Relaxed point defects in SrTi2O20Mg6Al6 (R-3)

Each is one defect in a periodic cell, named by the atoms that it adds and removes. Nearby atoms may have rearranged, and its site needn't be the most stable one. Unless it was free, the lattice is the bulk crystal's, which may come from another functional.

One O vacancy (Al24Mg24O79Sr4Ti8, net moment 2 μB), relaxed in r2SCAN+U:
139
Lattice="-7.4829 -4.3202 7.0773 0 8.6405 7.0773 -14.9658 8.6405 7.0773" pbc="T T T"
O -1.59 0.32 2.467
O -3.733 2.156 2.508
Al -3.181 0.562 3.732
Al -2.614 3.448 3.735
Al -5.408 2.482 3.754
O -5.44 -1.706 4.578
O -4.8 0.909 4.57
O -7.029 2.672 4.628
O -4.275 3.718 4.558
O -9.13 4.762 4.617
O -1.645 4.76 4.609
O -6.28 5.524 4.618
Ti -7.493 4.322 5.716
Mg -2.148 6.229 5.948
Mg -5.82 -0.257 5.972
Mg -8.077 1.503 5.969
Mg -4.755 5.178 5.963
Mg -9.598 6.288 5.96
O -8.49 3.157 6.926
O -5.994 4.029 6.928
O -7.992 5.752 6.917
Sr -0.271 8.542 7.088
O -6.979 -1.475 7.245
O -8.962 0.282 7.229
O -6.455 1.133 7.237
O -3.252 5.022 7.229
O -10.735 5.058 7.229
O -12.734 6.807 7.231
O -5.226 6.767 7.229
O -2.734 7.63 7.217
O -10.267 7.656 7.215
Mg -10.207 -0.869 8.188
Mg -6.859 2.8 8.19
Mg -9.118 4.538 8.183
Mg -13.972 5.636 8.181
Mg -6.503 5.645 8.186
Mg -10.459 9.282 8.243
Mg -3.154 9.282 8.189
Ti -7.463 -0.011 8.441
Ti -11.236 6.489 8.443
Ti -3.758 6.47 8.449
O -8.676 -1.203 9.534
O -7.922 1.646 9.536
O -12.434 5.275 9.529
O -4.945 5.27 9.526
O -9.587 6.048 9.53
O -11.664 8.146 9.532
O -4.18 8.123 9.531
O -10.677 0.6 9.59
O -12.848 2.47 9.599
O -5.36 2.471 9.593
O -10.147 3.409 9.592
O -14.97 4.326 9.582
O -7.489 4.32 9.593
O -14.421 7.083 9.595
O -6.957 7.085 9.581
O -9.087 8.947 9.634
O -13.865 9.898 9.611
O -6.393 9.892 9.607
O -11.21 10.781 9.603
Al -12.34 0.874 10.412
Al -9.547 1.831 10.402
Al -11.78 3.773 10.406
Al -8.6 7.348 10.418
Al -16.08 7.37 10.405
Al -13.293 8.317 10.418
Al -5.814 8.3 10.417
Al -15.509 10.256 10.405
Al -8.019 10.251 10.436
Al -14.41 2.7 10.818
Al -6.932 2.713 10.819
Al -16.626 4.64 10.805
Al -9.162 4.646 10.805
Al -13.847 5.606 10.807
Al -6.372 5.614 10.821
Al -10.668 9.195 10.838
Al -12.89 11.13 10.837
Al -10.096 12.085 10.817
O -11.229 2.155 11.638
O -16.043 3.066 11.622
O -8.568 3.072 11.639
O -13.348 4.014 11.63
O -15.503 5.873 11.635
O -8.045 5.876 11.627
O -14.936 8.654 11.631
O -17.065 10.498 11.615
O -11.759 12.358 11.643
O -18.26 4.786 11.675
O -10.785 4.832 11.688
O -12.867 6.919 11.688
O -17.432 7.748 11.65
O -10.026 7.685 11.702
O -7.487 8.648 11.654
O -12.291 9.558 11.657
O -9.602 10.497 11.657
O -14.515 11.325 11.7
O -13.761 14.175 11.693
Ti -18.639 6.481 12.695
Ti -11.224 6.484 12.782
Ti -14.962 12.963 12.785
Mg -19.348 3.684 13.032
Mg -11.855 3.677 13.035
Mg -8.467 7.327 13.043
Mg -15.975 7.35 13.041
Mg -13.336 8.43 13.044
Mg -15.593 10.158 13.037
Mg -12.224 13.828 13.038
O -12.242 5.334 13.998
O -9.728 6.168 13.996
O -19.229 7.763 14.049
O -11.706 7.924 13.999
O -15.968 11.818 13.994
O -13.477 12.689 13.999
O -15.476 14.421 13.996
Sr -14.952 4.473 14.103
O -17.102 6.142 14.065
Sr -11.168 10.775 14.108
Sr -18.69 10.866 14.207
O -14.455 7.208 14.303
O -16.468 8.937 14.311
O -13.966 9.794 14.309
Mg -20.335 6.671 15.301
Mg -12.84 6.715 15.277
Mg -17.693 7.739 15.256
Mg -14.329 11.449 15.265
Mg -16.585 13.187 15.263
Ti -14.967 8.644 15.518
O -16.157 7.429 16.629
O -20.792 8.197 16.626
O -13.313 8.202 16.619
O -15.406 10.287 16.611
O -17.63 12.034 16.648
O -17.058 14.682 16.612
O -18.161 9.232 16.669
Al -19.819 9.517 17.492
Al -17.031 10.466 17.484
Al -19.255 12.409 17.483
O -18.712 10.791 18.712
O -20.825 12.662 18.715
